Relaxed point defects in B5AsP4 (R3m)

Each is one defect in a periodic cell, named by the atoms that it adds and removes. Nearby atoms may have rearranged, and its site needn't be the most stable one. Unless it was free, the lattice is the bulk crystal's, which may come from another functional.

One interstitial As atom (As10B45P36, charge -1), loosely relaxed in r2SCAN:
91
Lattice="-4.8652 -8.4268 0 4.8652 -8.4268 0 0 -1.8726 13.243" pbc="T T T"
B -1.605 -8.415 0.017
B 1.642 -8.415 0.026
B -3.226 -5.621 0.012
B -1.603 -2.808 0.017
B 0.038 -5.592 0.077
P -0.003 -16.882 1.914
P -1.625 -14.052 1.926
P -3.269 -11.224 1.905
P -0.01 -11.235 1.936
P 1.62 -14.06 1.951
P 3.237 -11.243 1.952
P -1.62 -8.428 1.959
P 1.628 -8.428 1.963
P 0.011 -5.609 1.992
B 0.001 -15.032 2.543
B -1.669 -12.152 2.504
B 1.617 -12.179 2.602
B -3.243 -9.367 2.596
B 0.006 -9.368 2.604
B 3.247 -9.38 2.6
B -1.616 -6.556 2.614
B 1.63 -6.559 2.614
B -0.007 -3.736 2.608
P -1.683 -12.157 4.43
P -0.009 -15.054 4.478
P 1.591 -12.199 4.571
P -3.241 -9.374 4.57
P -0.001 -9.373 4.568
P 3.234 -9.393 4.564
P -1.625 -6.564 4.575
P 1.617 -6.569 4.568
P -0.028 -3.746 4.562
B -0.056 -13.195 4.909
B -1.605 -10.318 5.196
B 1.609 -10.32 5.234
B -3.244 -7.492 5.217
B 0.001 -7.503 5.222
B 3.237 -7.527 5.198
B -1.641 -4.695 5.228
B 1.581 -4.692 5.192
B 0.005 -1.881 5.226
P -0.923 -13.069 6.545
P -1.569 -10.354 7.188
P 1.68 -10.23 7.203
P -3.228 -7.482 7.193
P 0.002 -7.502 7.19
P 3.215 -7.546 7.162
P -1.569 -4.69 7.191
P 1.514 -4.716 7.184
P 0.036 -1.867 7.191
B 0.014 -16.837 7.832
B -1.857 -14.204 7.773
B -3.217 -11.264 7.838
B 3.279 -11.225 7.833
B -1.605 -8.453 7.835
B 1.651 -8.42 7.831
B -0.026 -5.628 7.838
B 1.9 -14.14 7.948
B 0.128 -10.901 8.016
As 0.411 -12.876 8.093
P -1.551 -14.014 9.733
P 0.028 -16.843 9.798
P -3.212 -11.23 9.797
P 3.277 -11.221 9.796
P -1.586 -8.419 9.821
P 1.656 -8.391 9.81
P 0.04 -5.619 9.804
P 1.754 -14.084 9.909
P 0.049 -11.091 9.932
B 0.059 -14.976 10.429
B -1.572 -12.135 10.425
B -3.212 -9.356 10.431
B 3.274 -9.35 10.429
B 1.683 -6.529 10.431
B 0.029 -3.742 10.417
B 1.679 -12.145 10.479
B 0.049 -9.272 10.545
B -1.53 -6.57 10.529
As 0.017 -14.978 12.508
As -1.608 -12.159 12.504
As 1.647 -12.161 12.54
As -3.231 -9.365 12.511
As 3.256 -9.359 12.503
As 1.639 -6.542 12.51
As 0.004 -3.748 12.48
As 0.021 -9.315 12.584
As -1.579 -6.565 12.572
B -1.607 -15.917 13.235
B -3.245 -13.089 13.219
B 0.015 -13.102 13.24
B 0.01 -1.888 13.222

One interstitial As atom (As10B45P36, charge -3), loosely relaxed in r2SCAN:
91
Lattice="-4.8652 -8.4268 0 4.8652 -8.4268 0 0 -1.8726 13.243" pbc="T T T"
B 1.616 -14.05 0.009
B 0.004 -5.62 0.013
B -3.182 -11.272 0.142
B -1.621 -13.963 0.168
B -0.085 -11.286 0.164
B 3.24 -11.264 0.185
B -4.848 -8.418 0.161
B 1.573 -8.413 0.223
P -1.628 -8.434 1.913
P 0.017 -16.844 2.038
P 1.61 -14.048 1.957
P -3.206 -11.26 2.046
P 0.004 -5.62 1.96
P -1.627 -13.997 2.072
P -0.061 -11.267 2.054
P 3.241 -11.262 2.056
P 1.581 -8.411 2.078
B 1.596 -12.192 2.638
B -3.213 -9.361 2.614
B -0.048 -9.367 2.63
B 3.24 -9.355 2.639
B -1.62 -6.574 2.559
B 0.019 -3.763 2.646
B 0.004 -14.969 2.659
B 1.617 -6.533 2.676
B -1.63 -12.174 2.783
P -3.207 -9.352 4.529
P -0.047 -9.36 4.542
P -1.624 -6.579 4.493
P 0.01 -14.97 4.6
P 1.6 -12.19 4.565
P 3.244 -9.353 4.56
P 1.615 -6.537 4.608
P 0.02 -3.762 4.57
P -1.627 -12.169 4.674
B 1.575 -10.279 5.12
B -1.62 -4.737 5.118
B 0.053 -1.85 5.115
B -1.626 -10.286 5.247
B -3.221 -7.496 5.192
B -0.016 -7.495 5.197
B 3.249 -7.483 5.227
B 0.001 -13.111 5.273
B 1.624 -4.682 5.283
P 1.582 -10.277 7.028
P -1.62 -4.739 7.026
P 0.054 -1.845 7.022
P -3.222 -7.492 7.14
P -0.015 -7.493 7.146
P 0.007 -13.112 7.204
B 3.256 -11.237 7.24
P -1.621 -10.28 7.175
P 3.249 -7.486 7.176
P 1.619 -4.683 7.213
B 0.03 -16.847 7.773
B 1.641 -14.064 7.795
B -1.616 -14.048 7.848
B -3.233 -11.221 7.808
B -0.003 -11.217 7.793
B -1.613 -8.421 7.843
B 1.611 -8.422 7.774
B -0.005 -5.63 7.805
P 3.298 -11.24 9.013
P 0.009 -16.884 9.738
P 1.644 -8.455 9.742
P -1.613 -14.048 9.811
P 1.662 -14.02 9.758
P -3.265 -11.223 9.769
P 0.043 -11.226 9.753
P -1.607 -8.42 9.821
P -0.015 -5.594 9.776
B 1.789 -12.088 9.928
B 3.275 -9.526 9.933
B -0.126 -3.659 10.065
B 0.01 -14.977 10.443
B -1.603 -12.179 10.439
B -3.247 -9.366 10.434
B 0.042 -9.377 10.436
B 1.64 -6.558 10.44
B -1.61 -6.53 10.454
As 3.124 -11.174 11.233
As -1.625 -12.192 12.544
As -3.277 -9.375 12.523
As 0.028 -9.38 12.538
As -0.018 -14.976 12.554
As 1.637 -6.551 12.558
As -1.625 -6.525 12.552
As 0.058 -3.791 12.775
As 1.533 -12.214 12.855
As 3.214 -9.285 12.853
B -1.628 -10.3 13.221

One interstitial As atom (As10B45P36, charge +2, atomic moments summing to 0.6 μB), loosely relaxed in r2SCAN:
91
Lattice="-4.8652 -8.4268 0 4.8652 -8.4268 0 0 -1.8726 13.243" pbc="T T T"
B -1.633 -8.413 0.008
B 3.192 -5.651 0.019
B -3.234 -5.644 0.02
B 1.588 -2.843 0.009
B 1.606 -8.338 0.073
B -1.514 -2.896 0.097
B -0.081 -11.286 0.193
P -0.014 -16.86 1.926
P -1.639 -8.427 1.948
P -0.01 -5.632 1.941
P -1.642 -14.055 1.964
P 1.613 -14.06 1.961
P -3.258 -11.251 1.951
P 3.284 -11.279 2.023
P 1.606 -8.387 2.006
P -0.053 -11.264 2.082
B -0.013 -14.995 2.581
B -1.664 -12.197 2.638
B 1.624 -12.194 2.615
B -3.258 -9.37 2.562
B -0.019 -9.353 2.61
B 3.244 -9.367 2.586
B -1.623 -6.561 2.591
B 1.609 -6.537 2.628
B 0.025 -3.776 2.626
P -0.013 -14.99 4.535
P -3.261 -9.365 4.507
P 3.244 -9.36 4.535
P -1.628 -6.56 4.545
P -1.653 -12.183 4.573
P 1.617 -12.183 4.559
P -0.019 -9.356 4.555
P 1.611 -6.544 4.574
P 0.012 -3.759 4.565
B -0.014 -13.119 5.17
B -1.651 -10.292 5.159
B 1.623 -10.292 5.159
B -3.251 -7.504 5.154
B -0.007 -7.488 5.196
B 3.238 -7.492 5.187
B -1.613 -4.686 5.177
B 1.615 -4.686 5.23
B 0.003 -1.872 5.162
P -0.022 -13.114 7.111
P -1.668 -10.279 7.099
P 1.626 -10.281 7.104
P -3.254 -7.517 7.101
P -0.009 -7.488 7.149
P 3.238 -7.491 7.143
P -1.607 -4.68 7.118
P 0.007 -1.86 7.107
P 1.613 -4.68 7.169
B -0.031 -11.203 7.648
B 1.628 -14.064 7.666
B 3.268 -11.216 7.73
B -0.007 -16.854 7.783
B -1.628 -14.049 7.788
B -3.259 -11.231 7.785
B -1.629 -8.422 7.784
B 1.619 -8.421 7.783
B -0.001 -5.62 7.799
P 1.695 -14.159 9.58
P -0.064 -11.115 9.56
P -1.649 -14.052 9.743
P -3.281 -11.22 9.748
P 3.3 -11.189 9.691
P 1.624 -8.413 9.745
P -0.014 -16.877 9.753
B 1.661 -12.089 9.84
P -1.636 -8.432 9.755
P 0.009 -5.619 9.757
B -0.002 -15.002 10.391
B -1.658 -12.144 10.365
B -3.252 -9.36 10.413
B 3.227 -9.358 10.4
B 0.015 -9.339 10.378
B -1.591 -6.553 10.394
B 1.621 -6.557 10.402
B -0.012 -3.76 10.404
As 0.549 -12.823 11.25
As -1.697 -12.148 12.548
As -3.261 -9.374 12.494
As -0.017 -9.386 12.477
As 3.233 -9.377 12.484
As -1.637 -6.578 12.492
As 1.605 -6.57 12.482
As -0.009 -3.751 12.489
As -0.023 -15.062 12.579
As 1.701 -12.166 13.105
B 4.849 -10.31 13.228
B -0.004 -7.512 13.224

P in place of one B atom (As9B44P37, charge +2), loosely relaxed in r2SCAN:
90
Lattice="-4.8652 -8.4268 0 4.8652 -8.4268 0 0 -1.8726 13.243" pbc="T T T"
P 0.008 -17.023 1.875
P -1.775 -13.951 1.876
P 1.758 -13.97 1.874
P -3.256 -11.239 1.929
P -0.001 -11.227 1.931
P 3.241 -11.239 1.932
P -1.611 -8.434 1.929
P 1.618 -8.429 1.93
P -0.008 -5.612 1.931
P -0.012 -14.982 2.591
B -1.621 -12.136 2.605
B 1.624 -12.145 2.601
B -3.209 -9.378 2.605
B 0.007 -9.363 2.598
B 3.224 -9.383 2.6
B -1.596 -6.573 2.602
B 1.593 -6.565 2.602
B -0.004 -3.745 2.597
P -1.633 -12.167 4.568
P 1.627 -12.17 4.565
P -3.245 -9.373 4.567
P 0.001 -9.363 4.559
P 3.246 -9.372 4.565
P -1.617 -6.55 4.565
P 1.613 -6.546 4.566
P -0.004 -3.745 4.56
P -0.001 -14.981 4.74
B 0 -13.074 5.23
B -1.613 -10.297 5.212
B 1.622 -10.297 5.209
B -3.211 -7.509 5.229
B 0.004 -7.495 5.21
B 3.218 -7.506 5.23
B -1.618 -4.68 5.21
B 1.619 -4.678 5.211
B 0.003 -1.877 5.212
P -0.002 -13.099 7.196
P -1.622 -10.3 7.176
P 1.621 -10.3 7.174
P -3.238 -7.495 7.194
P -0.001 -7.491 7.174
P 3.235 -7.495 7.195
P -1.623 -4.68 7.173
P 1.618 -4.68 7.173
P -0.001 -1.875 7.175
B 0.003 -16.858 7.822
B -1.623 -14.042 7.821
B 1.627 -14.043 7.821
B -3.24 -11.235 7.817
B 0.003 -11.227 7.825
B 3.245 -11.235 7.817
B -1.612 -8.432 7.822
B 1.618 -8.431 7.822
B 0.002 -5.618 7.811
P 0 -16.854 9.787
P -1.623 -14.042 9.784
P 1.621 -14.042 9.785
P -3.242 -11.237 9.78
P -0.001 -11.234 9.789
P 3.241 -11.236 9.781
P -1.619 -8.429 9.784
P 1.619 -8.429 9.785
P -0.002 -5.618 9.772
B 0.003 -14.98 10.413
B -1.619 -12.171 10.417
B 1.625 -12.171 10.417
B -3.238 -9.365 10.411
B 0.004 -9.363 10.42
B 3.248 -9.363 10.414
B -1.617 -6.554 10.404
B 1.622 -6.553 10.403
B 0.003 -3.746 10.401
As -0.002 -14.968 12.49
As -1.621 -12.173 12.494
As 1.618 -12.172 12.495
As -3.233 -9.371 12.487
As 0 -9.366 12.495
As 3.234 -9.367 12.492
As -1.612 -6.548 12.478
As 1.604 -6.546 12.477
As -0.003 -3.76 12.474
B 0 -13.104 13.233
B 3.24 -13.107 13.229
B -1.616 -10.303 13.232
B 1.621 -10.301 13.232
B -3.24 -7.49 13.195
B -0.002 -7.495 13.228
B 3.235 -7.484 13.195
B 1.623 -4.679 13.226
B 0.004 -1.88 13.195

As in place of one B atom (As10B44P36, charge +2), loosely relaxed in r2SCAN:
90
Lattice="-4.8652 -8.4268 0 4.8652 -8.4268 0 0 -1.8726 13.243" pbc="T T T"
B -0.003 -11.184 0.037
B -1.615 -8.423 0
B -3.197 -5.645 0.037
B 3.201 -5.64 0.037
B 1.616 -2.804 0
B 0 -0.003 0.002
P -0.003 -16.856 1.947
P -3.249 -11.234 1.943
P 3.24 -11.235 1.943
P -1.623 -8.428 1.949
P 1.619 -8.428 1.946
P -0.002 -5.62 1.944
P -1.641 -14.054 1.981
P 1.636 -14.056 1.981
P -0.004 -11.215 1.98
B 0.001 -14.987 2.598
B -1.626 -12.168 2.596
B 1.626 -12.17 2.596
B -3.242 -9.364 2.589
B 3.243 -9.363 2.588
B 0.001 -9.349 2.606
B -1.608 -6.563 2.603
B 1.612 -6.562 2.603
B -0.001 -3.746 2.578
P -3.244 -9.366 4.549
P 3.239 -9.365 4.549
P -0.004 -3.746 4.533
P -0.001 -14.984 4.559
P -1.626 -12.169 4.555
P 1.62 -12.17 4.556
P -0.002 -9.359 4.563
P -1.617 -6.56 4.559
P 1.614 -6.559 4.559
B 0.001 -13.109 5.195
B -1.621 -10.298 5.2
B 1.624 -10.298 5.2
B -3.24 -7.494 5.195
B 0.002 -7.492 5.21
B 3.245 -7.493 5.197
B -1.616 -4.682 5.181
B 1.616 -4.68 5.18
B 0.001 -1.878 5.177
P -1.611 -4.675 7.136
P 1.602 -4.673 7.133
P -0.003 -1.891 7.132
P -0.003 -13.097 7.156
P -1.622 -10.3 7.16
P 1.619 -10.299 7.16
P -3.233 -7.5 7.154
P 0 -7.493 7.166
P 3.234 -7.497 7.159
B 0.007 -16.871 7.767
B -1.637 -14.033 7.766
B 1.635 -14.041 7.766
B -3.242 -11.235 7.801
B 0.002 -11.231 7.809
B 3.243 -11.236 7.805
B -1.614 -8.431 7.811
B 1.622 -8.429 7.812
B 0 -5.62 7.806
P 0.015 -17.072 9.701
P 1.798 -13.95 9.7
P -1.816 -13.923 9.7
P -3.254 -11.238 9.771
P 0.001 -11.229 9.769
P 3.241 -11.239 9.774
P -1.61 -8.434 9.771
P 1.623 -8.428 9.771
P -0.007 -5.614 9.774
B -1.625 -12.132 10.432
B 1.633 -12.141 10.424
B -3.205 -9.385 10.434
B 0.011 -9.363 10.425
B 3.228 -9.393 10.426
B -1.587 -6.57 10.428
B 1.587 -6.559 10.428
B -0.002 -3.746 10.426
As -0.014 -14.982 10.463
As -1.635 -12.167 12.513
As 1.628 -12.17 12.507
As -3.247 -9.373 12.514
As 0.002 -9.365 12.501
As 3.248 -9.37 12.509
As -1.616 -6.548 12.51
As 1.613 -6.543 12.51
As -0.005 -3.743 12.505
As -0.001 -14.981 12.79
B 1.621 -10.297 13.239
B 0.003 -7.497 13.238
B -1.621 -4.679 13.242

As in place of one B atom (As10B44P36, charge +1, atomic moments summing to 0.4 μB), loosely relaxed in r2SCAN:
90
Lattice="-4.8652 -8.4268 0 4.8652 -8.4268 0 0 -1.8726 13.243" pbc="T T T"
B -0.001 -11.183 0.045
B -4.863 -8.428 0.001
B -1.615 -8.424 -0.001
B -3.194 -5.646 0.05
B 3.207 -5.637 0.047
P -0.003 -16.854 1.947
P -3.246 -11.234 1.939
P 3.239 -11.234 1.936
P -1.622 -8.427 1.947
P 1.618 -8.426 1.945
P -0.001 -5.621 1.94
P -1.645 -14.056 1.982
P 1.64 -14.057 1.985
P -0.004 -11.21 1.98
B 0.001 -14.986 2.601
B -1.625 -12.167 2.597
B 1.625 -12.168 2.597
B -3.241 -9.363 2.588
B 3.242 -9.364 2.586
B 0.002 -9.347 2.614
B -1.606 -6.563 2.612
B 1.609 -6.564 2.609
B 0 -3.746 2.57
P -3.246 -9.365 4.549
P 3.238 -9.366 4.547
P -0.007 -3.747 4.522
P -0.003 -14.985 4.562
P -1.629 -12.168 4.554
P 1.622 -12.168 4.555
P -0.002 -9.355 4.569
P -1.615 -6.559 4.566
P 1.61 -6.559 4.561
B -0.001 -13.106 5.195
B -1.622 -10.297 5.203
B 1.622 -10.298 5.204
B -3.24 -7.494 5.2
B 0.001 -7.492 5.222
B 3.241 -7.494 5.198
B -1.614 -4.678 5.18
B 1.609 -4.678 5.177
B -0.002 -1.884 5.173
P -1.61 -4.675 7.134
P 1.602 -4.672 7.131
P -0.002 -1.891 7.128
P -0.004 -13.102 7.155
P -1.626 -10.3 7.164
P 1.621 -10.299 7.164
P -3.238 -7.498 7.159
P 0 -7.491 7.176
P 3.237 -7.494 7.159
B 0.004 -16.879 7.76
B -1.641 -14.033 7.757
B 1.64 -14.037 7.764
B -3.243 -11.236 7.805
B 0.002 -11.233 7.808
B 3.245 -11.237 7.807
B -1.617 -8.43 7.815
B 1.624 -8.428 7.817
B 0.001 -5.617 7.812
P 0 -17.11 9.681
P -1.841 -13.917 9.678
P 1.817 -13.931 9.689
P -3.247 -11.236 9.778
P 0.005 -11.231 9.772
P 3.242 -11.239 9.779
P -1.617 -8.428 9.776
P 1.624 -8.43 9.779
P -0.004 -5.617 9.782
B -1.623 -12.135 10.428
B 1.636 -12.143 10.418
B -3.209 -9.384 10.432
B 0.007 -9.365 10.419
B 3.228 -9.399 10.422
B -1.59 -6.566 10.424
B 1.589 -6.56 10.425
B 0.001 -3.746 10.426
As -0.014 -14.989 10.458
As -1.627 -12.169 12.508
As 1.623 -12.17 12.5
As -3.243 -9.366 12.512
As 0.002 -9.365 12.497
As 3.248 -9.366 12.505
As -1.619 -6.553 12.505
As 1.62 -6.547 12.506
As -0.002 -3.743 12.503
As 0.007 -14.978 12.823
B -3.244 -13.104 13.239
B 1.623 -10.297 13.236
B 0.004 -7.495 13.234
B -1.623 -4.681 13.235

B in place of one P atom (As9B46P35, charge -1, atomic moments summing to 0.7 μB), loosely relaxed in r2SCAN:
90
Lattice="-4.8652 -8.4268 0 4.8652 -8.4268 0 0 -1.8726 13.243" pbc="T T T"
P -0.003 -16.853 1.934
P -1.623 -14.048 1.94
P 1.617 -14.048 1.937
P -3.246 -11.237 1.939
P -0.002 -11.24 1.935
P 3.241 -11.237 1.939
P -1.627 -8.427 1.933
P 1.624 -8.426 1.934
P -0.003 -5.622 1.942
B 0.002 -14.983 2.595
B -1.62 -12.174 2.592
B 1.623 -12.175 2.591
B -3.244 -9.363 2.592
B 0.001 -9.363 2.586
B 3.246 -9.364 2.592
B -1.623 -6.556 2.594
B 1.624 -6.555 2.595
B 0.001 -3.746 2.593
P -0.002 -14.988 4.561
P -1.623 -12.176 4.557
P 1.62 -12.176 4.556
P -3.248 -9.365 4.558
P -0.001 -9.366 4.554
P 3.244 -9.365 4.559
P -1.628 -6.561 4.562
P 1.624 -6.561 4.562
P -0.002 -3.746 4.56
B 0.002 -13.113 5.209
B -1.62 -10.301 5.205
B 1.625 -10.302 5.206
B -3.246 -7.497 5.222
B 0.002 -7.493 5.208
B 3.248 -7.496 5.222
B -1.62 -4.686 5.207
B 1.624 -4.685 5.208
B 0.002 -1.874 5.217
P -0.002 -13.117 7.174
P -1.625 -10.303 7.171
P 1.622 -10.302 7.172
P -3.267 -7.512 7.196
P -0.001 -7.498 7.174
P 3.269 -7.51 7.195
P -1.624 -4.688 7.173
P 1.625 -4.686 7.174
P 0.002 -1.853 7.188
B -1.62 -14.056 7.823
B 1.623 -14.059 7.821
B -3.246 -11.238 7.819
B 0.003 -11.24 7.818
B 3.252 -11.239 7.815
B -1.625 -8.427 7.821
B 1.628 -8.426 7.818
B 0.002 -5.622 7.818
B -0.003 -16.867 7.957
B 0.064 -16.847 9.737
P -1.6 -14.067 9.788
P 1.606 -14.082 9.782
P -3.247 -11.206 9.783
P -0.001 -11.238 9.785
P 3.272 -11.207 9.775
P -1.651 -8.434 9.784
P 1.652 -8.426 9.781
P 0.001 -5.619 9.783
B -0.023 -15.12 10.383
B -1.63 -12.179 10.412
B 1.622 -12.178 10.418
B -0.003 -9.36 10.415
B -3.368 -9.301 10.362
B 3.324 -9.301 10.383
B -1.623 -6.561 10.415
B 1.625 -6.554 10.416
B 0.008 -3.744 10.412
As 0.003 -14.995 12.465
As -1.619 -12.173 12.493
As 1.624 -12.174 12.495
As -3.252 -9.354 12.458
As 0.001 -9.365 12.494
As 3.265 -9.35 12.46
As -1.626 -6.559 12.499
As 1.625 -6.558 12.498
As 0.001 -3.742 12.495
B -1.619 -15.917 13.24
B 1.615 -15.923 13.236
B -0.003 -13.119 13.231
B -4.863 -10.294 13.233
B -1.637 -10.294 13.229
B 1.627 -10.295 13.227
B -0.001 -7.49 13.237
B -1.62 -4.684 13.235
B 1.621 -4.681 13.235

B in place of one As atom (As18B96P76, charge -2), relaxed in r2SCAN:
190
Lattice="-12.9739 -5.6178 0 -11.3521 8.4268 0 -6.4869 1.8726 -13.243" pbc="T T T"
P -21.054 4.698 -11.362
P -17.865 4.697 -11.361
P -19.461 7.46 -11.362
P -21.082 -0.936 -11.306
P -17.84 -0.935 -11.306
P -14.593 -0.933 -11.305
P -25.947 1.873 -11.305
P -22.698 1.881 -11.311
P -19.461 1.883 -11.313
P -16.223 1.883 -11.31
P -12.973 1.874 -11.305
P -9.726 1.863 -11.31
P -6.489 1.864 -11.311
P -27.567 4.682 -11.305
P -24.314 4.685 -11.31
P -14.605 4.684 -11.311
P -11.352 4.682 -11.306
P -22.694 7.487 -11.313
P -16.225 7.486 -11.313
B -19.462 -1.879 -10.659
B -16.217 -1.872 -10.657
B -24.322 0.939 -10.659
B -21.08 0.939 -10.658
B -17.844 0.94 -10.659
B -14.601 0.941 -10.658
B -11.352 0.931 -10.657
B -8.108 0.909 -10.676
B -25.941 3.747 -10.658
B -12.98 3.748 -10.658
B -9.731 3.739 -10.659
B -22.681 3.758 -10.675
B -19.461 3.757 -10.661
B -16.24 3.759 -10.673
B -21.072 6.547 -10.661
B -17.85 6.547 -10.662
B -24.32 6.558 -10.657
B -14.601 6.556 -10.657
B -16.217 9.357 -10.659
P -19.462 -1.875 -8.694
P -16.216 -1.871 -8.691
P -12.97 -1.868 -8.691
P -24.324 0.938 -8.691
P -21.084 0.937 -8.692
P -17.84 0.938 -8.693
P -14.596 0.942 -8.691
P -11.35 0.938 -8.691
P -8.108 0.927 -8.705
P -25.943 3.748 -8.692
P -19.461 3.747 -8.7
P -12.975 3.748 -8.691
P -9.732 3.743 -8.692
P -22.696 3.751 -8.704
P -16.223 3.75 -8.701
P -21.08 6.554 -8.7
P -17.839 6.552 -8.699
P -14.595 6.554 -8.691
P -16.217 9.362 -8.694
B -17.84 -2.811 -8.043
B -14.593 -2.807 -8.041
B -22.707 -0.003 -8.037
B -19.463 -0.002 -8.043
B -16.219 0.002 -8.041
B -12.975 0.005 -8.036
B -9.73 -0.004 -8.043
B -24.32 2.811 -8.045
B -21.081 2.811 -8.043
B -17.842 2.811 -8.042
B -14.601 2.814 -8.039
B -11.356 2.809 -8.036
B -8.111 2.801 -8.046
B -22.701 5.619 -8.043
B -19.461 5.617 -8.043
B -16.219 5.617 -8.038
B -12.974 5.618 -8.036
B -17.84 8.422 -8.044
B -14.594 8.427 -8.042
P -17.839 -2.809 -6.077
P -14.594 -2.805 -6.074
P -19.463 -0.001 -6.077
P -16.216 0.004 -6.074
P -12.973 0.012 -6.066
P -9.73 0.003 -6.077
P -6.484 -0.001 -6.079
P -24.325 2.81 -6.076
P -21.084 2.81 -6.077
P -17.837 2.809 -6.076
P -14.592 2.814 -6.068
P -11.356 2.813 -6.066
P -8.111 2.807 -6.077
P -22.703 5.622 -6.077
P -19.458 5.618 -6.078
P -16.209 5.614 -6.068
P -12.973 5.614 -6.067
P -9.739 5.615 -6.067
P -14.593 8.426 -6.075
B -16.217 -3.746 -5.427
B -17.84 -0.936 -5.428
B -14.594 -0.933 -5.424
B -11.353 -0.934 -5.425
B -8.109 -0.937 -5.428
B -22.705 1.871 -5.424
B -19.462 1.872 -5.428
B -16.216 1.875 -5.421
B -12.975 1.883 -5.398
B -9.734 1.873 -5.421
B -6.489 1.87 -5.428
B -24.325 4.682 -5.427
B -21.082 4.682 -5.427
B -17.838 4.682 -5.424
B -14.589 4.678 -5.398
B -11.361 4.677 -5.397
B -8.113 4.68 -5.426
B -16.217 7.488 -5.425
B -12.973 7.488 -5.421
P -16.216 -3.745 -3.459
P -12.974 -3.743 -3.459
P -17.84 -0.935 -3.46
P -14.594 -0.928 -3.456
P -11.352 -0.927 -3.457
P -8.107 -0.935 -3.46
P -22.711 1.87 -3.456
P -19.461 1.873 -3.459
P -16.209 1.878 -3.452
P -9.738 1.878 -3.452
P -6.487 1.872 -3.46
P -21.081 4.683 -3.459
P -17.832 4.679 -3.457
P -8.116 4.679 -3.458
P -16.211 7.486 -3.457
P -12.973 7.482 -3.452
P -12.974 1.914 -3.414
P -14.561 4.663 -3.415
P -11.387 4.663 -3.414
B -14.596 -4.687 -2.825
B -16.217 -1.872 -2.826
B -12.974 -1.871 -2.825
B -9.733 -1.871 -2.825
B -21.085 0.935 -2.825
B -17.836 0.939 -2.826
B -14.587 0.94 -2.814
B -11.363 0.94 -2.815
B -8.114 0.938 -2.825
B -4.866 0.933 -2.825
B -22.704 3.743 -2.825
B -19.459 3.746 -2.825
B -6.491 3.745 -2.827
B -16.21 3.753 -2.815
B -9.739 3.752 -2.815
B -14.599 6.543 -2.815
B -11.35 6.544 -2.814
B -17.839 6.553 -2.825
B -12.975 3.745 -2.594
As -16.213 -1.859 -0.743
As -12.975 -1.864 -0.742
As -9.736 -1.86 -0.742
As -6.479 -1.874 -0.741
As -21.087 0.932 -0.741
As -17.831 0.942 -0.742
As -8.114 0.942 -0.741
As -4.855 0.927 -0.742
As -1.619 0.929 -0.741
As -14.57 1.003 -0.735
As -11.376 1 -0.735
As -22.707 3.736 -0.742
As -19.445 3.748 -0.741
As -16.147 3.736 -0.735
B -12.972 3.746 -0.734
As -9.797 3.735 -0.736
As -6.498 3.743 -0.743
As -14.553 6.504 -0.736
As -11.396 6.502 -0.734
B -14.397 2.924 -0.088
B -11.547 2.919 -0.087
B -12.977 5.391 -0.088
B -14.597 -2.812 -0.011
B -11.357 -2.813 -0.011
B -8.112 -2.803 -0.01
B -19.458 0.001 -0.011
B -16.196 0.021 -0.015
B -12.975 0.007 -0.018
B -9.753 0.02 -0.014
B -6.49 0.002 -0.01
B -3.236 -0.029 -0.014
B -21.076 2.808 -0.011
B -17.809 2.819 -0.014
B -8.138 2.818 -0.014
B -4.865 2.808 -0.012
B -16.212 5.614 -0.018
B -9.738 5.613 -0.018
B -11.357 8.397 -0.014
